Relaxed crystal structures

Rb2UBr6 (P21/c), relaxed in r2SCAN+U:
{"group": "P2_1/c", "cell": {"a": 7.67, "b": 8.376, "c": 13.168, "beta": 124.21}, "sites": [["Rb", "4e", 0.2732, 0.0747, 0.7467], ["U", "2a", 0, 0, 0], ["Br", "4e", 0.1755, 0.0161, 0.2506], ["Br", "4e", 0.2213, 0.7169, 0.0352], ["Br", "4e", 0.337, 0.1845, 0.0388]]}

Rb12AuU5Br36 (P-1), relaxed in r2SCAN+U:
{"group": "P-1", "cell": {"a": 10.896, "b": 17.799, "c": 10.884, "alpha": 89.85, "beta": 89.27, "gamma": 107.39}, "sites": [["Au", "1a", 0, 0, 0], ["U", "1f", 0.5, 0, 0.5], ["U", "2i", 0.3357, 0.6696, 0.0009], ["U", "2i", 0.8358, 0.6682, 0.5002], ["Rb", "2i", 0.1871, 0.8497, 0.7619], ["Rb", "2i", 0.5342, 0.5095, 0.7527], ["Rb", "2i", 0.8669, 0.1682, 0.7581], ["Rb", "2i", 0.2956, 0.144, 0.2473], ["Rb", "2i", 0.6502, 0.8223, 0.2387], ["Rb", "2i", 0.9639, 0.4776, 0.2515], ["Br", "2i", 0.9778, 0.0018, 0.229], ["Br", "2i", 0.8995, 0.8376, 0.0081], ["Br", "2i", 0.2225, 0.9883, 0.0193], ["Br", "2i", 0.3148, 0.6967, 0.25], ["Br", "2i", 0.2194, 0.5072, 0.0319], ["Br", "2i", 0.5764, 0.6503, 0.0424], ["Br", "2i", 0.6386, 0.3545, 0.249], ["Br", "2i", 0.5521, 0.1675, 0.0329], ["Br", "2i", 0.9053, 0.3131, 0.0419], ["Br", "2i", 0.4939, 0.0197, 0.7543], ["Br", "2i", 0.7663, 0.0263, 0.5134], ["Br", "2i", 0.4623, 0.8402, 0.5369], ["Br", "2i", 0.7962, 0.6825, 0.7502], ["Br", "2i", 0.0971, 0.6969, 0.5403], ["Br", "2i", 0.7952, 0.5059, 0.5319], ["Br", "2i", 0.1245, 0.3466, 0.75], ["Br", "2i", 0.4249, 0.3576, 0.539], ["Br", "2i", 0.1247, 0.1688, 0.5269]]}

Rb12U5IBr36 (P-1), relaxed in r2SCAN+U:
{"group": "P-1", "cell": {"a": 11.211, "b": 17.694, "c": 10.832, "alpha": 90.98, "beta": 89.62, "gamma": 103.22}, "sites": [["I", "1a", 0, 0, 0], ["U", "1f", 0.5, 0, 0.5], ["U", "2i", 0.3287, 0.6685, 0.0016], ["U", "2i", 0.8285, 0.6644, 0.5017], ["Rb", "2i", 0.2226, 0.847, 0.7416], ["Rb", "2i", 0.5534, 0.5161, 0.7489], ["Rb", "2i", 0.9078, 0.1833, 0.7512], ["Rb", "2i", 0.2932, 0.1381, 0.2336], ["Rb", "2i", 0.6207, 0.8007, 0.2497], ["Rb", "2i", 0.9603, 0.4682, 0.2465], ["Br", "2i", 0.9844, 0.0229, 0.2447], ["Br", "2i", 0.8553, 0.8278, 0.0391], ["Br", "2i", 0.2166, 0.9617, 0.0325], ["Br", "2i", 0.3099, 0.6983, 0.252], ["Br", "2i", 0.208, 0.5121, 0.0363], ["Br", "2i", 0.5539, 0.6315, 0.0405], ["Br", "2i", 0.6522, 0.3591, 0.2499], ["Br", "2i", 0.5506, 0.1746, 0.0331], ["Br", "2i", 0.8963, 0.2958, 0.0409], ["Br", "2i", 0.4649, 0.0177, 0.7522], ["Br", "2i", 0.7543, 0.033, 0.5357], ["Br", "2i", 0.4796, 0.8415, 0.5393], ["Br", "2i", 0.7953, 0.6821, 0.7533], ["Br", "2i", 0.0819, 0.6957, 0.538], ["Br", "2i", 0.8055, 0.505, 0.5353], ["Br", "2i", 0.139, 0.3556, 0.7499], ["Br", "2i", 0.4245, 0.3654, 0.5368], ["Br", "2i", 0.1467, 0.175, 0.5279]]}

Rb12AgU5Br36 (P-1), relaxed in r2SCAN+U:
{"group": "P-1", "cell": {"a": 11.017, "b": 17.531, "c": 10.982, "alpha": 89.98, "beta": 89.74, "gamma": 108.29}, "sites": [["Ag", "1a", 0, 0, 0], ["U", "1f", 0.5, 0, 0.5], ["U", "2i", 0.3379, 0.673, 0.0016], ["U", "2i", 0.8356, 0.6689, 0.5016], ["Rb", "2i", 0.1519, 0.8473, 0.7769], ["Rb", "2i", 0.5313, 0.5085, 0.7542], ["Rb", "2i", 0.8692, 0.1633, 0.7694], ["Rb", "2i", 0.2924, 0.1455, 0.2349], ["Rb", "2i", 0.6804, 0.8383, 0.2182], ["Rb", "2i", 0.9687, 0.4831, 0.2483], ["Br", "2i", 0.9898, -0.001, 0.2429], ["Br", "2i", 0.9111, 0.8402, 0.0012], ["Br", "2i", 0.2386, 0.9932, 0.0083], ["Br", "2i", 0.331, 0.7072, 0.2472], ["Br", "2i", 0.2261, 0.5066, 0.0387], ["Br", "2i", 0.5784, 0.6559, 0.0337], ["Br", "2i", 0.6459, 0.3554, 0.2461], ["Br", "2i", 0.5602, 0.1617, 0.0446], ["Br", "2i", 0.9073, 0.3179, 0.0287], ["Br", "2i", 0.5059, 0.0258, 0.7424], ["Br", "2i", 0.7561, 0.0294, 0.5018], ["Br", "2i", 0.4658, 0.8433, 0.5402], ["Br", "2i", 0.8091, 0.6817, 0.7515], ["Br", "2i", 0.0978, 0.7046, 0.5321], ["Br", "2i", 0.7992, 0.5037, 0.5314], ["Br", "2i", 0.1377, 0.3441, 0.7486], ["Br", "2i", 0.426, 0.3636, 0.5258], ["Br", "2i", 0.1304, 0.1657, 0.5203]]}

Rb12HgU5Br36 (P-1), relaxed in r2SCAN+U:
{"group": "P-1", "cell": {"a": 11.117, "b": 17.757, "c": 10.953, "alpha": 90.17, "beta": 89.62, "gamma": 107.85}, "sites": [["Hg", "1a", 0, 0, 0], ["U", "1f", 0.5, 0, 0.5], ["U", "2i", 0.329, 0.667, 0.0057], ["U", "2i", 0.8306, 0.6641, 0.5017], ["Rb", "2i", 0.1352, 0.8533, 0.7645], ["Rb", "2i", 0.5231, 0.5112, 0.7407], ["Rb", "2i", 0.8913, 0.1595, 0.7728], ["Rb", "2i", 0.2891, 0.1238, 0.2451], ["Rb", "2i", 0.6946, 0.8701, 0.2226], ["Rb", "2i", 0.9748, 0.4806, 0.2641], ["Br", "2i", 0.9898, -0.0019, 0.2564], ["Br", "2i", 0.8885, 0.8307, -0.0027], ["Br", "2i", 0.244, 0.9822, 0.0103], ["Br", "2i", 0.2936, 0.6787, 0.2461], ["Br", "2i", 0.2187, 0.5074, 0.0204], ["Br", "2i", 0.557, 0.6459, 0.0417], ["Br", "2i", 0.6427, 0.3467, 0.2383], ["Br", "2i", 0.5632, 0.1761, 0.0086], ["Br", "2i", 0.9013, 0.3163, 0.0356], ["Br", "2i", 0.4791, -0.0098, 0.7523], ["Br", "2i", 0.7643, 0.0435, 0.5173], ["Br", "2i", 0.4959, 0.8422, 0.4928], ["Br", "2i", 0.7986, 0.671, 0.7533], ["Br", "2i", 0.0883, 0.6917, 0.5423], ["Br", "2i", 0.7872, 0.4993, 0.5229], ["Br", "2i", 0.1392, 0.3536, 0.7492], ["Br", "2i", 0.4291, 0.3663, 0.5268], ["Br", "2i", 0.1283, 0.175, 0.5169]]}

Rb2UBr6 (P21/c), relaxed in HSEsol:
{"group": "P2_1/c", "cell": {"a": 7.585, "b": 8.42, "c": 12.924, "beta": 124.25}, "sites": [["Rb", "4e", 0.2728, 0.0791, 0.7451], ["U", "2a", 0, 0, 0], ["Br", "4e", 0.1731, 0.0194, 0.2518], ["Br", "4e", 0.2199, 0.7202, 0.0382], ["Br", "4e", 0.3395, 0.1779, 0.0396]]}
